Relaxed structures from a DFT study of the reaction O-H* + O-AlCl2* → (O)2AlCl* + HCl (later ligand exchange; following O-H* + AlCl3 → O-AlCl2* + HCl; the grafted Al is bonded to one O and one OH of the surface) on α-cristobalite SiO2(101) with 4.9 single silanols per nm²

They can include metastable forms and reference structures, such as a clean host or a free molecule. Learned potentials proposed many of the starting structures, and made any amorphous part.

A slab (AlClH14O64Si32), relaxed in r2SCAN+rVV10 with the first 40 atoms held:
112
Lattice="12.8567 0 0 -2.0524 12.6918 0 0 0 22.5" pbc="T T F"
H 7.08 2.814 6
H 3.353 5.987 6
H -0.375 9.16 6
H 8.755 12.333 6
H 1.73 0.184 6.474
H 10.859 3.357 6.474
H 7.132 6.53 6.474
H 3.405 9.703 6.474
O 5.86 1.102 7.332
O 2.133 4.275 7.332
O 11.262 7.448 7.332
O 7.535 10.621 7.332
Si 6.589 2.542 7.355
Si 2.862 5.715 7.355
Si -0.866 8.888 7.355
Si 8.264 12.061 7.355
Si 2.254 0.294 7.843
O 9.266 0.518 7.774
Si 11.383 3.467 7.843
O 5.539 3.691 7.774
Si 7.656 6.64 7.843
O 1.812 6.864 7.774
Si 3.929 9.813 7.843
O 10.942 10.037 7.774
O 0 2.816 7.898
O 9.129 5.989 7.898
O 5.402 9.162 7.898
O 1.675 12.335 7.898
Si 5.232 0.017 8.345
O 2.383 1.84 8.29
Si 1.505 3.19 8.345
O 11.512 5.013 8.29
Si 10.634 6.363 8.345
O 7.785 8.186 8.29
Si 6.907 9.536 8.345
O 4.058 11.358 8.29
O 7.806 2.577 8.414
O 4.078 5.75 8.414
O 0.351 8.923 8.414
O 9.48 12.096 8.414
Si 9.108 1.723 8.843
Si 5.379 4.894 8.847
O 10.407 2.678 8.861
O 6.678 5.851 8.861
Si 1.648 8.066 8.861
O 2.952 9.02 8.862
Si 10.776 11.236 8.855
O -0.774 12.19 8.862
O 10.641 7.021 9.815
O 6.879 10.179 9.824
O 5.363 0.577 9.866
O 1.504 3.777 9.853
O 8.91 1.158 10.338
O 5.196 4.294 10.329
O 1.437 7.525 10.366
O 10.549 10.676 10.351
Si 4.507 0.395 11.203
O 9.085 5.431 11.209
Si 9.927 6.816 11.243
O 1.615 11.716 11.174
O -0.099 2.203 11.26
Si 0.8 3.555 11.288
O 5.343 8.63 11.313
Si 6.185 10.006 11.267
O 3.626 1.72 11.395
O 5.209 11.283 11.539
O -0.134 4.829 11.615
O 8.939 8.051 11.557
Si 9.299 1.456 11.876
Si 5.608 4.586 11.867
Si 1.865 7.765 11.917
Si 10.981 10.903 11.897
O -0.411 10.292 12.149
O 10.717 0.778 12.234
O 9.469 3.025 12.195
O 7.071 3.984 12.193
O 5.709 6.165 12.15
O 3.322 7.139 12.181
O 1.959 9.335 12.285
O -1.788 12.478 12.253
Si 12.278 1.152 12.406
O 1.931 3.436 12.447
Si 8.619 4.39 12.366
O 11.078 6.78 12.376
Si 4.87 7.522 12.413
O 7.352 10.017 12.381
Si 1.126 10.714 12.393
O 5.486 0.29 12.605
Si 3.355 2.701 12.683
Si -0.44 5.95 12.746
Si 8.663 9.135 12.734
O 8.102 0.815 12.765
O 4.517 3.824 12.783
O 0.794 6.985 12.849
O 9.923 10.141 12.849
Si 4.993 12.296 12.771
O 8.888 5.069 13.822
O 1.379 11.504 13.762
O 12.522 1.822 13.873
O 5.08 8.061 13.916
O 3.343 1.732 13.957
H 9.801 5.039 14.142
O 8.311 8.377 14.126
O 5.007 11.43 14.113
Al 4.228 0.268 14.193
O -0.808 5.221 14.156
H 8.621 7.472 14.248
H 5.966 8.308 14.207
H 0.537 1.689 14.258
H -0.422 4.356 14.331
H 4.783 11.816 14.971
Cl 5.299 0.351 16.01

A slab (AlClH14O64Si32), relaxed in r2SCAN+rVV10 with the first 40 atoms held:
112
Lattice="12.8567 0 0 -2.0524 12.6918 0 0 0 22.5" pbc="T T F"
H 7.08 2.814 6
H 3.353 5.987 6
H -0.375 9.16 6
H 8.755 12.333 6
H 1.73 0.184 6.474
H 10.859 3.357 6.474
H 7.132 6.53 6.474
H 3.405 9.703 6.474
O 5.86 1.102 7.332
O 2.133 4.275 7.332
O 11.262 7.448 7.332
O 7.535 10.621 7.332
Si 6.589 2.542 7.355
Si 2.862 5.715 7.355
Si -0.866 8.888 7.355
Si 8.264 12.061 7.355
Si 2.254 0.294 7.843
O 9.266 0.518 7.774
Si 11.383 3.467 7.843
O 5.539 3.691 7.774
Si 7.656 6.64 7.843
O 1.812 6.864 7.774
Si 3.929 9.813 7.843
O 10.942 10.037 7.774
O 0 2.816 7.898
O 9.129 5.989 7.898
O 5.402 9.162 7.898
O 1.675 12.335 7.898
Si 5.232 0.017 8.345
O 2.383 1.84 8.29
Si 1.505 3.19 8.345
O 11.512 5.013 8.29
Si 10.634 6.363 8.345
O 7.785 8.186 8.29
Si 6.907 9.536 8.345
O 4.058 11.358 8.29
O 7.806 2.577 8.414
O 4.078 5.75 8.414
O 0.351 8.923 8.414
O 9.48 12.096 8.414
Si 9.106 1.721 8.847
O 10.407 2.676 8.862
Si 5.38 4.897 8.851
O 6.68 5.851 8.861
Si 1.648 8.067 8.859
O 2.952 9.02 8.861
Si 10.776 11.236 8.855
O -0.775 12.19 8.862
O 10.635 7.012 9.819
O 6.904 10.199 9.811
O 5.359 0.565 9.868
O 1.498 3.775 9.853
O 8.895 1.157 10.342
O 10.549 10.67 10.349
O 5.191 4.343 10.351
O 1.442 7.526 10.367
Si 4.504 0.397 11.211
O 9.109 5.395 11.223
Si 9.928 6.794 11.249
O 5.354 8.589 11.208
Si 6.174 9.984 11.225
O 1.578 11.738 11.181
O -0.107 2.199 11.262
Si 0.797 3.549 11.291
O 3.648 1.743 11.381
O 5.16 11.228 11.501
O -0.134 4.827 11.621
O 8.922 8.019 11.558
Si 9.277 1.416 11.89
Si 5.596 4.604 11.898
Si 1.856 7.783 11.916
Si 10.966 10.895 11.9
O 10.711 0.76 12.224
O 9.425 2.982 12.24
O 7.059 4.002 12.209
O 5.699 6.179 12.244
O 3.324 7.181 12.199
O -0.428 10.285 12.169
O 1.951 9.353 12.278
O -1.801 12.469 12.257
Si 12.268 1.145 12.406
O 1.928 3.43 12.447
Si 8.615 4.371 12.388
O 11.081 6.781 12.38
Si 4.875 7.559 12.378
O 7.317 9.986 12.366
Si 1.107 10.73 12.402
O 5.487 0.268 12.599
Si 3.354 2.695 12.684
Si 8.638 9.117 12.721
O 8.105 0.718 12.77
O 4.503 3.834 12.8
Si -0.436 5.951 12.75
O 0.796 6.991 12.847
O 9.894 10.126 12.835
Si 4.963 12.229 12.755
O 8.89 5.066 13.835
O 5.136 8.28 13.816
O 1.379 11.496 13.775
O 3.335 1.71 13.939
O 12.507 1.816 13.872
O 8.26 8.361 14.111
O 4.945 11.431 14.143
H 9.799 5.023 14.164
O -0.798 5.229 14.164
H 6.045 8.252 14.152
H 4.836 10.47 14.155
Al 4.223 0.256 14.256
H 0.515 1.67 14.27
H -0.406 4.37 14.348
H 8.625 7.482 14.267
Cl 5.194 0.372 16.091

A slab (AlClH14O64Si32), relaxed in r2SCAN+rVV10 with the first 40 atoms held:
112
Lattice="12.8567 0 0 -2.0524 12.6918 0 0 0 22.5" pbc="T T F"
H 7.08 2.814 6
H 3.353 5.987 6
H -0.375 9.16 6
H 8.755 12.333 6
H 1.73 0.184 6.474
H 10.859 3.357 6.474
H 7.132 6.53 6.474
H 3.405 9.703 6.474
O 5.86 1.102 7.332
O 2.133 4.275 7.332
O 11.262 7.448 7.332
O 7.535 10.621 7.332
Si 6.589 2.542 7.355
Si 2.862 5.715 7.355
Si -0.866 8.888 7.355
Si 8.264 12.061 7.355
Si 2.254 0.294 7.843
O 9.266 0.518 7.774
Si 11.383 3.467 7.843
O 5.539 3.691 7.774
Si 7.656 6.64 7.843
O 1.812 6.864 7.774
Si 3.929 9.813 7.843
O 10.942 10.037 7.774
O 0 2.816 7.898
O 9.129 5.989 7.898
O 5.402 9.162 7.898
O 1.675 12.335 7.898
Si 5.232 0.017 8.345
O 2.383 1.84 8.29
Si 1.505 3.19 8.345
O 11.512 5.013 8.29
Si 10.634 6.363 8.345
O 7.785 8.186 8.29
Si 6.907 9.536 8.345
O 4.058 11.358 8.29
O 7.806 2.577 8.414
O 4.078 5.75 8.414
O 0.351 8.923 8.414
O 9.48 12.096 8.414
Si 1.629 8.046 8.83
Si 9.106 1.721 8.853
O 10.409 2.672 8.867
Si 5.377 4.906 8.875
O 6.69 5.843 8.858
O 2.943 8.998 8.863
Si 10.792 11.235 8.866
O -0.778 12.209 8.858
O 5.228 0.628 9.845
O 1.531 3.851 9.815
O 10.642 7.026 9.813
O 6.957 10.179 9.824
O 1.269 7.257 10.192
O 8.912 1.165 10.366
O 5.196 4.497 10.437
O 10.733 10.662 10.382
O 0.053 2.214 11.212
Si 0.834 3.629 11.244
O 5.456 8.539 11.211
Si 4.573 0.469 11.309
O 9.188 5.407 11.264
Si 9.977 6.823 11.261
Si 6.281 9.921 11.26
O 1.674 11.798 11.411
O 5.248 11.155 11.548
O 3.652 1.748 11.636
O -0.198 4.822 11.58
O 8.973 8.041 11.593
Si 1.828 7.586 11.659
O 1.922 9.187 11.693
O 3.317 6.991 11.772
Si 9.39 1.425 11.893
Si -1.716 10.924 11.941
Si 5.597 4.76 11.999
O 10.862 0.851 12.167
O -1.661 12.51 12.239
O 9.384 2.983 12.276
O 7.072 4.165 12.265
Si 4.691 7.635 12.337
O 5.781 0.446 12.406
Si 12.423 1.189 12.373
O 1.978 3.647 12.387
Si 8.648 4.416 12.432
O 11.145 6.839 12.377
O 7.407 9.955 12.417
O -0.268 10.366 12.406
Si 1.348 10.526 12.379
O 5.617 6.302 12.52
Si -0.415 5.947 12.73
Si 5.068 12.297 12.654
Si 3.335 2.865 12.771
O 0.876 6.926 12.789
Si 8.778 9.144 12.773
O 10.002 10.196 12.823
O 8.376 0.575 12.855
O 4.562 3.897 12.9
O 4.379 8.59 13.589
O -0.193 1.881 13.829
O 2.162 10.636 13.759
O 8.948 5.077 13.885
O -0.77 5.235 14.148
O 4.838 11.432 14.092
H 0.703 1.816 14.185
O 2.964 2.161 14.193
H 9.872 5.123 14.169
O 8.661 8.452 14.225
H -0.383 4.371 14.329
H 8.443 7.517 14.282
Al 3.635 9.945 14.373
H 3.638 1.681 14.678
H 5.416 11.605 14.846
Cl 3.758 9.856 16.473

A slab (AlClH14O64Si32), relaxed in r2SCAN+rVV10 with the first 40 atoms held:
112
Lattice="12.8567 0 0 -2.0524 12.6918 0 0 0 22.5" pbc="T T F"
H 7.08 2.814 6
H 3.353 5.987 6
H -0.375 9.16 6
H 8.755 12.333 6
H 1.73 0.184 6.474
H 10.859 3.357 6.474
H 7.132 6.53 6.474
H 3.405 9.703 6.474
O 5.86 1.102 7.332
O 2.133 4.275 7.332
O 11.262 7.448 7.332
O 7.535 10.621 7.332
Si 6.589 2.542 7.355
Si 2.862 5.715 7.355
Si -0.866 8.888 7.355
Si 8.264 12.061 7.355
Si 2.254 0.294 7.843
O 9.266 0.518 7.774
Si 11.383 3.467 7.843
O 5.539 3.691 7.774
Si 7.656 6.64 7.843
O 1.812 6.864 7.774
Si 3.929 9.813 7.843
O 10.942 10.037 7.774
O 0 2.816 7.898
O 9.129 5.989 7.898
O 5.402 9.162 7.898
O 1.675 12.335 7.898
Si 5.232 0.017 8.345
O 2.383 1.84 8.29
Si 1.505 3.19 8.345
O 11.512 5.013 8.29
Si 10.634 6.363 8.345
O 7.785 8.186 8.29
Si 6.907 9.536 8.345
O 4.058 11.358 8.29
O 7.806 2.577 8.414
O 4.078 5.75 8.414
O 0.351 8.923 8.414
O 9.48 12.096 8.414
Si 1.632 8.051 8.826
Si 9.105 1.718 8.861
O 10.408 2.673 8.863
Si 5.379 4.905 8.866
O 6.685 5.851 8.861
O 2.948 8.997 8.867
Si 10.79 11.236 8.866
O -0.776 12.205 8.858
O 5.22 0.63 9.839
O 1.534 3.849 9.816
O 10.653 7.027 9.813
O 6.951 10.156 9.828
O 1.287 7.293 10.21
O 8.91 1.173 10.37
O 5.205 4.489 10.428
O 10.711 10.67 10.383
O 0.059 2.203 11.213
Si 0.835 3.619 11.245
O 9.16 5.421 11.241
Si 4.602 0.492 11.325
Si 9.966 6.825 11.251
O 5.353 8.688 11.313
Si 6.27 10.041 11.277
O 5.313 11.313 11.501
O 1.7 11.815 11.452
O 3.651 1.771 11.612
O -0.196 4.82 11.567
O 8.973 8.052 11.57
Si 1.806 7.616 11.689
O 3.298 7.006 11.841
O 1.969 9.206 11.773
Si 9.366 1.424 11.91
Si -1.733 10.92 11.943
Si 5.614 4.734 11.982
O 10.849 0.849 12.156
O 9.418 3.002 12.251
O 7.083 4.162 12.278
Si 4.709 7.606 12.295
O -1.682 12.502 12.266
O 5.795 0.528 12.412
Si 12.403 1.186 12.375
O 1.975 3.651 12.394
Si 8.666 4.415 12.419
O 11.125 6.82 12.382
O 7.413 9.987 12.408
O -0.275 10.357 12.366
Si 1.334 10.555 12.411
O 5.648 6.308 12.465
Si -0.43 5.931 12.725
Si 3.338 2.867 12.761
O 0.848 6.933 12.795
Si 8.755 9.142 12.761
O 10.01 10.16 12.832
Si 5.05 12.317 12.764
O 8.354 0.642 12.895
O 4.551 3.929 12.893
O 4.424 8.488 13.732
O -0.213 1.903 13.822
O 2.057 10.654 13.839
O 8.983 5.095 13.864
O -0.765 5.197 14.137
O 4.789 11.422 14.059
H 0.67 1.805 14.2
O 3 2.162 14.189
H 9.902 5.057 14.168
H 8.721 7.465 14.249
O 8.516 8.403 14.176
H -0.418 4.307 14.272
Al 3.62 10.229 14.449
H 3.685 1.659 14.634
H 4.549 8.008 14.567
Cl 3.634 9.48 16.421
